Relaxed surfaces of MnO2Zn (P3m1)

Miller indices refer to the conventional cell with roughly a = 3.3 Å, c = 5.3 Å. A slab's termination, or an adsorbate's site, needn't be the most stable one. Unless it was free, the lattice is the bulk crystal's, which may come from another functional.

A (10-10) slab (8 Mn, 16 O and 8 Zn atoms), relaxed in r2SCAN with the first 16 atoms held:
32
Lattice="6.2862 0 0 2.9375 5.5576 0 0 0 23.731" pbc="T T F"
O 0.663 0.34 9.972
Zn 2.333 1.382 9.975
O 5.275 3.118 9.972
Zn 6.945 4.161 9.975
O 3.708 0.319 10.927
Mn 5.496 1.334 10.917
O 2.033 3.098 10.927
Mn 3.822 4.113 10.917
Zn 3.152 0.029 12.807
O 6.062 1.819 12.804
Zn 7.764 2.808 12.807
O 4.387 4.598 12.804
Mn 6.262 0.069 13.749
Mn 4.587 2.848 13.749
O 2.855 1.741 13.759
O 7.466 4.52 13.759
O 6.056 1.773 7.112
O 4.382 4.552 7.112
Zn 7.609 2.687 7.465
Zn 5.935 5.466 7.465
Mn 0.02 0.03 7.982
Mn 4.632 2.809 7.982
O 2.875 1.73 8.07
O 7.487 4.509 8.07
O 0.665 0.351 15.681
Zn 2.35 1.398 15.702
O 5.277 3.13 15.681
Zn 6.962 4.176 15.702
Mn 5.385 1.283 16.419
Mn 3.711 4.061 16.419
O 3.736 0.341 16.504
O 2.062 3.119 16.504

A (11-20) slab (16 Mn, 32 O and 16 Zn atoms), relaxed in r2SCAN:
64
Lattice="5.6645 0 0 -0.0113 10.7686 0 0 0 25.7378" pbc="T T F"
O 0.966 4.604 7.093
O 0.961 9.988 7.093
Mn 4.902 0.048 7.317
O 4.722 1.971 7.281
Mn 4.897 5.432 7.317
O 4.716 7.355 7.281
Zn 0.722 2.8 7.472
Zn 0.717 8.185 7.472
Mn 1.9 5.364 8.666
Mn 1.895 10.748 8.666
O 1.883 2.028 8.828
Zn 3.742 2.67 8.804
O 3.795 4.645 8.788
O 1.877 7.412 8.828
Zn 3.737 8.054 8.804
O 3.789 10.029 8.788
O 0.952 4.645 10.358
O 0.946 10.029 10.358
O 4.713 2.047 10.453
Zn 0.926 2.674 10.461
Mn 4.717 5.371 10.472
O 4.708 7.432 10.453
Zn 0.921 8.059 10.461
Mn 4.711 10.756 10.472
Mn 1.877 5.368 11.981
Mn 1.872 10.753 11.981
O 1.892 2.044 12.057
Zn 3.769 2.68 12.066
O 3.779 4.654 12.091
O 1.887 7.428 12.057
Zn 3.764 8.064 12.066
O 3.773 10.038 12.091
O 0.947 4.654 13.647
O 0.941 10.038 13.647
O 4.725 2.044 13.681
Zn 0.937 2.68 13.672
O 4.719 7.428 13.681
Zn 0.931 8.064 13.672
Mn 4.71 5.368 13.757
Mn 4.704 10.753 13.757
O 1.881 2.047 15.284
Zn 3.758 2.674 15.277
Mn 1.885 5.371 15.266
O 1.875 7.432 15.284
Zn 3.753 8.059 15.277
Mn 1.879 10.756 15.266
O 3.784 4.645 15.38
O 3.779 10.029 15.38
O 4.715 2.028 16.91
Zn 0.91 2.67 16.933
O 4.709 7.412 16.91
Zn 0.905 8.054 16.933
O 0.963 4.645 16.95
O 0.957 10.029 16.95
Mn 4.733 5.364 17.072
Mn 4.727 10.748 17.072
Zn 3.555 2.8 18.266
Zn 3.549 8.185 18.266
Mn 2.07 0.048 18.421
Mn 2.064 5.432 18.421
O 1.889 1.971 18.457
O 1.884 7.355 18.457
O 3.798 4.604 18.645
O 3.793 9.988 18.645

A (0001) slab (8 Mn, 16 O and 8 Zn atoms), relaxed in r2SCAN with the first 16 atoms held:
32
Lattice="5.6645 0 0 0 6.4885 0 0 0 23.08" pbc="T T F"
Mn 4.723 1.694 9.823
Mn 1.891 3.172 9.823
Mn 4.723 4.938 9.823
Mn 1.891 6.416 9.823
O 3.779 0.052 10.556
O 0.947 1.571 10.556
O 3.779 3.296 10.556
O 0.947 4.815 10.556
Zn 3.784 0.02 12.524
Zn 0.952 1.602 12.524
Zn 3.784 3.264 12.524
Zn 0.952 4.846 12.524
O 4.736 1.64 13.152
O 1.904 3.226 13.152
O 4.736 4.884 13.152
O 1.904 6.471 13.152
Zn 3.78 0.01 7.21
Zn 0.947 1.612 7.21
Zn 3.78 3.254 7.21
Zn 0.947 4.857 7.21
O 4.732 1.63 7.684
O 1.899 3.236 7.684
O 4.732 4.874 7.684
O 1.899 6.48 7.684
Mn 1.905 0.048 15.251
Mn 4.737 1.574 15.251
Mn 1.905 3.292 15.251
Mn 4.737 4.818 15.251
O 0.942 1.672 15.617
O 3.774 3.195 15.617
O 0.942 4.916 15.617
O 3.774 6.439 15.617
